Relaxed structures: Fm-3m TiN(100) on Pnma BeAl2O4(010)

9 cells of TiN(100) on 2 of BeAl2O4(010), with [01-1] along [001]; the film is strained by +4.4% and −1.7% in the plane and −0.4% along its normal. The learned potential PET-MAD placed the film on the substrate, for up to three pairs of terminations. DFT then relaxed up to 6 Å on each side of the interface, with the rest of the substrate held and the rest of the film rigid, and the same atoms of each slab alone.

The interface (48 Al, 24 Be, 54 N, 96 O and 54 Ti atoms), relaxed in r2SCAN+rVV10:
276
Lattice="8.8292 0 0 0 9.3773 0 0 0 43.2" pbc="T T F"
O 3.257 8.018 7.157
O 7.672 8.018 7.157
O 0.931 1.437 7.343
O 5.346 1.437 7.343
Al 4.34 9.311 7.391
Al 8.755 9.311 7.391
Be 1.858 0.814 8.523
Be 6.273 0.814 8.523
O 3.102 5.615 8.509
O 7.517 5.615 8.509
O 3.402 0.886 8.649
O 7.817 0.886 8.649
O 0.894 4.022 8.567
O 5.309 4.022 8.567
Al 2.436 7.301 8.594
Al 6.85 7.301 8.594
O 1.136 8.678 8.611
O 5.55 8.678 8.611
Al 0.092 2.456 8.746
Al 4.506 2.456 8.746
Be 0.144 5.353 8.732
Be 4.559 5.353 8.732
O 1.042 6.223 9.742
O 5.456 6.223 9.742
Al 2.172 4.665 9.771
Al 6.587 4.665 9.771
O 1.134 1.477 9.909
O 5.549 1.477 9.909
O 3.304 3.137 10.01
O 7.719 3.137 10.01
Al 0.002 9.361 10.005
Al 4.416 9.361 10.005
O 3.301 7.865 10.087
O 7.716 7.865 10.087
O 3.275 0.636 11.338
O 7.689 0.636 11.338
Al 2.188 2.153 11.328
Al 6.603 2.153 11.328
O 1.258 3.849 11.281
Be 4.104 3.845 11.295
O 5.673 3.849 11.281
Be 8.518 3.845 11.295
O 3.343 5.314 11.272
O 7.758 5.314 11.272
Al 0.031 6.799 11.286
Al 4.445 6.799 11.286
O 0.952 8.513 11.33
Be 2.506 8.518 11.347
O 5.367 8.513 11.33
Be 6.921 8.518 11.347
O 3.34 3.157 12.587
O 7.755 3.157 12.587
O 3.282 7.845 12.587
O 7.697 7.845 12.587
Al 0 0 12.671
Al 4.415 0 12.671
Al 2.207 4.689 12.671
Al 6.622 4.689 12.671
O 1.133 1.532 12.754
O 5.547 1.532 12.754
O 1.075 6.221 12.754
O 5.489 6.221 12.754
O 3.474 0.847 14.036
O 7.889 0.847 14.036
Be 1.916 0.871 14.036
Be 6.331 0.871 14.036
Al 4.392 2.556 14.036
Al 8.807 2.556 14.036
O 1.067 4.059 14.036
O 5.481 4.059 14.036
O 3.148 5.536 14.036
O 7.562 5.536 14.036
Be 0.291 5.56 14.036
Be 4.706 5.56 14.036
Al 2.23 7.244 14.036
Al 6.644 7.244 14.036
O 1.141 8.748 14.036
O 5.555 8.748 14.036
O 1.133 1.532 15.317
O 5.547 1.532 15.317
O 1.075 6.221 15.317
O 5.489 6.221 15.317
Al 0 0 15.401
Al 4.415 0 15.401
Al 2.207 4.689 15.401
Al 6.622 4.689 15.401
O 3.34 3.157 15.484
O 7.755 3.157 15.484
O 3.282 7.845 15.484
O 7.697 7.845 15.484
O 3.274 0.629 16.766
O 7.688 0.629 16.766
Al 2.185 2.133 16.766
Al 6.6 2.133 16.766
O 1.267 3.841 16.766
Be 4.123 3.818 16.766
O 5.681 3.841 16.766
Be 8.538 3.818 16.766
O 3.348 5.318 16.766
O 7.763 5.318 16.766
Al 0.022 6.821 16.766
Al 4.437 6.821 16.766
O 0.941 8.53 16.766
Be 2.499 8.506 16.766
O 5.355 8.53 16.766
Be 6.913 8.506 16.766
O 3.34 3.157 18.047
O 7.755 3.157 18.047
O 3.282 7.845 18.047
O 7.697 7.845 18.047
Al 0 0 18.131
Al 4.415 0 18.131
Al 2.207 4.689 18.131
Al 6.622 4.689 18.131
O 1.133 1.532 18.214
O 5.547 1.532 18.214
O 1.075 6.221 18.214
O 5.489 6.221 18.214
Al 4.403 2.547 19.448
Be 4.712 5.533 19.45
Be 1.893 0.845 19.511
O 3.465 0.832 19.518
Be 6.312 0.849 19.508
O 7.879 0.849 19.53
Al 8.807 2.548 19.492
O 1.061 4.054 19.481
O 5.495 4.057 19.478
Be 0.293 5.544 19.458
O 3.149 5.549 19.474
O 7.577 5.556 19.489
Al 2.219 7.249 19.487
Al 6.647 7.266 19.503
O 1.13 8.75 19.534
O 5.55 8.762 19.526
O 1.068 6.191 20.722
O 5.518 6.221 20.69
O 1.099 1.556 20.796
O 5.511 1.574 20.785
O 3.317 3.183 20.826
Al 2.176 4.693 20.836
O 7.798 3.243 20.94
Al 6.659 4.74 20.858
Al 8.789 0.034 21.036
Al 4.377 0.054 21.013
O 3.225 7.826 21.041
O 7.661 7.842 21.052
Al 2.336 2.209 22.057
Al 6.717 2.234 22.053
Be 4.118 3.839 22.112
O 5.647 3.849 22.135
O 3.359 5.317 22.095
Al 4.515 6.822 22.05
Be 2.341 8.686 22.078
Be 6.751 8.697 22.056
O 3.096 0.627 22.227
O 7.5 0.653 22.241
Al 0.22 6.779 22.205
O 5.286 8.477 22.248
O 1.256 3.769 22.322
O 0.879 8.476 22.302
Be 8.508 3.894 22.42
O 7.738 5.405 22.352
O 3.41 3.113 23.328
O 7.51 3.167 23.462
O 1.29 6.147 23.511
O 5.211 6.15 23.523
Al 2.404 4.735 23.559
Al 6.346 4.758 23.585
N 5.856 1.528 25.443
N 5.954 4.605 25.415
N 2.891 4.717 25.377
N 2.969 7.824 25.447
N 0.02 1.504 25.518
N 2.907 1.508 25.544
Ti 4.329 2.948 25.506
Ti 1.392 6.383 25.534
Ti 4.477 6.402 25.487
N 8.801 7.847 25.502
Ti 7.424 2.971 25.565
N 8.821 4.66 25.565
N 5.915 7.852 25.56
Ti 4.418 9.361 25.632
Ti 1.461 0.001 25.663
Ti 1.397 3.039 25.706
Ti 7.422 6.317 25.713
Ti 7.362 9.352 25.665
N 4.387 3.126 27.541
N 4.434 6.221 27.543
Ti 5.855 1.582 27.641
N 1.477 3.105 27.625
N 7.349 3.1 27.598
Ti 5.885 4.615 27.567
Ti 2.94 4.74 27.566
Ti 8.822 4.668 27.631
N 1.472 6.246 27.591
N 7.348 6.245 27.63
Ti 2.971 7.768 27.645
N 1.463 9.37 27.615
N 4.412 9.365 27.6
N 7.361 9.355 27.617
Ti 2.994 1.542 27.658
Ti 8.79 1.583 27.679
Ti 0.039 7.765 27.677
Ti 5.821 7.801 27.665
N 2.94 1.55 29.735
N 5.877 1.543 29.728
N -0.001 1.553 29.746
Ti 1.465 3.122 29.691
Ti 4.417 3.135 29.669
Ti 7.35 3.1 29.698
N 2.938 4.676 29.698
N 5.883 4.673 29.7
N 8.826 4.673 29.731
Ti 1.471 6.243 29.697
Ti 4.405 6.21 29.676
Ti 7.362 6.227 29.692
N 2.946 7.803 29.727
N 5.883 7.797 29.738
N 8.824 7.794 29.745
Ti 1.446 9.353 29.699
Ti 4.412 9.365 29.697
Ti 7.376 9.37 29.702
Ti 2.939 1.548 31.81
Ti 5.882 1.548 31.81
Ti 8.825 1.548 31.81
N 1.47 3.11 31.785
N 4.413 3.11 31.785
N 7.356 3.11 31.785
Ti 2.939 4.674 31.81
Ti 5.882 4.674 31.81
Ti 8.825 4.674 31.81
N 1.47 6.236 31.785
N 4.413 6.236 31.785
N 7.356 6.236 31.785
Ti 2.939 7.8 31.81
Ti 5.882 7.8 31.81
Ti 8.825 7.8 31.81
N 1.47 9.362 31.785
N 4.413 9.362 31.785
N 7.356 9.362 31.785
N 2.941 1.547 33.902
N 5.884 1.547 33.902
N 8.827 1.547 33.902
Ti 1.468 3.109 33.883
Ti 4.411 3.109 33.883
Ti 7.354 3.109 33.883
N 2.941 4.673 33.902
N 5.884 4.673 33.902
N 8.827 4.673 33.902
Ti 1.468 6.235 33.883
Ti 4.411 6.235 33.883
Ti 7.354 6.235 33.883
N 2.941 7.798 33.902
N 5.884 7.798 33.902
N 8.827 7.798 33.902
Ti 1.468 9.361 33.883
Ti 4.411 9.361 33.883
Ti 7.354 9.361 33.883
Ti 2.941 1.546 35.869
Ti 5.884 1.546 35.869
Ti 8.827 1.546 35.869
Ti 2.941 4.672 35.869
Ti 5.884 4.672 35.869
Ti 8.827 4.672 35.869
Ti 2.941 7.797 35.869
Ti 5.884 7.797 35.869
Ti 8.827 7.797 35.869
N 1.471 3.111 36.034
N 4.414 3.111 36.034
N 7.357 3.111 36.034
N 1.471 6.237 36.034
N 4.414 6.237 36.034
N 7.357 6.237 36.034
N 1.471 9.363 36.034
N 4.414 9.363 36.034
N 7.357 9.363 36.034

The strained slab of Fm-3m TiN(100) alone (54 N and 54 Ti atoms), relaxed in r2SCAN+rVV10:
108
Lattice="8.8292 0 0 0 9.3773 0 0 0 24" pbc="T T F"
N 2.931 1.551 6.732
N 5.874 1.551 6.732
N 8.817 1.551 6.732
N 2.931 4.677 6.732
N 5.874 4.677 6.732
N 8.817 4.677 6.732
N 2.931 7.803 6.732
N 5.874 7.803 6.732
N 8.817 7.803 6.732
Ti 1.459 3.114 6.889
Ti 4.402 3.114 6.889
Ti 7.346 3.114 6.889
Ti 1.46 6.24 6.889
Ti 4.402 6.24 6.889
Ti 7.346 6.24 6.889
Ti 1.46 9.366 6.889
Ti 4.402 9.365 6.889
Ti 7.346 9.366 6.889
N 1.459 3.114 8.846
N 4.402 3.114 8.846
N 7.346 3.114 8.846
N 1.459 6.24 8.846
N 4.402 6.24 8.846
N 7.345 6.24 8.846
N 1.459 9.366 8.846
N 4.402 9.366 8.846
N 7.346 9.366 8.846
Ti 2.931 1.551 8.901
Ti 5.874 1.552 8.901
Ti 8.816 1.551 8.901
Ti 2.931 4.677 8.901
Ti 5.874 4.677 8.901
Ti 8.816 4.678 8.901
Ti 2.93 7.803 8.901
Ti 5.875 7.803 8.901
Ti 8.817 7.803 8.901
Ti 1.46 3.114 10.947
Ti 4.402 3.115 10.947
Ti 7.346 3.114 10.947
Ti 1.46 6.24 10.947
Ti 4.402 6.24 10.947
Ti 7.346 6.24 10.947
Ti 1.46 9.366 10.947
Ti 4.402 9.366 10.947
Ti 7.346 9.366 10.947
N 2.931 1.552 10.984
N 5.874 1.552 10.984
N 8.817 1.552 10.984
N 2.931 4.677 10.984
N 5.874 4.677 10.984
N 8.817 4.678 10.984
N 2.931 7.803 10.984
N 5.874 7.803 10.984
N 8.817 7.803 10.984
N 1.461 3.114 13.039
N 4.404 3.114 13.039
N 7.347 3.114 13.039
N 1.461 6.24 13.039
N 4.404 6.24 13.039
N 7.347 6.24 13.039
N 1.461 9.365 13.039
N 4.404 9.365 13.039
N 7.347 9.365 13.039
Ti 2.93 1.552 13.064
Ti 5.873 1.552 13.064
Ti 8.816 1.552 13.064
Ti 2.93 4.678 13.064
Ti 5.873 4.678 13.064
Ti 8.816 4.678 13.064
Ti 2.93 7.803 13.064
Ti 5.873 7.803 13.064
Ti 8.816 7.803 13.064
Ti 1.459 3.113 15.137
Ti 4.402 3.113 15.137
Ti 7.345 3.113 15.137
Ti 1.459 6.239 15.137
Ti 4.402 6.239 15.137
Ti 7.345 6.239 15.137
Ti 1.459 9.364 15.137
Ti 4.402 9.364 15.137
Ti 7.345 9.364 15.137
N 2.932 1.55 15.156
N 5.875 1.55 15.156
N 8.818 1.55 15.156
N 2.932 4.676 15.156
N 5.875 4.676 15.156
N 8.818 4.676 15.156
N 2.932 7.802 15.156
N 5.875 7.802 15.156
N 8.818 7.802 15.156
Ti 2.932 1.55 17.123
Ti 5.875 1.55 17.123
Ti 8.818 1.55 17.123
Ti 2.932 4.675 17.123
Ti 5.875 4.675 17.123
Ti 8.818 4.675 17.123
Ti 2.932 7.801 17.123
Ti 5.875 7.801 17.123
Ti 8.818 7.801 17.123
N 1.462 3.115 17.288
N 4.405 3.115 17.288
N 7.348 3.115 17.288
N 1.462 6.24 17.288
N 4.405 6.24 17.288
N 7.348 6.24 17.288
N 1.462 9.366 17.288
N 4.405 9.366 17.288
N 7.348 9.366 17.288
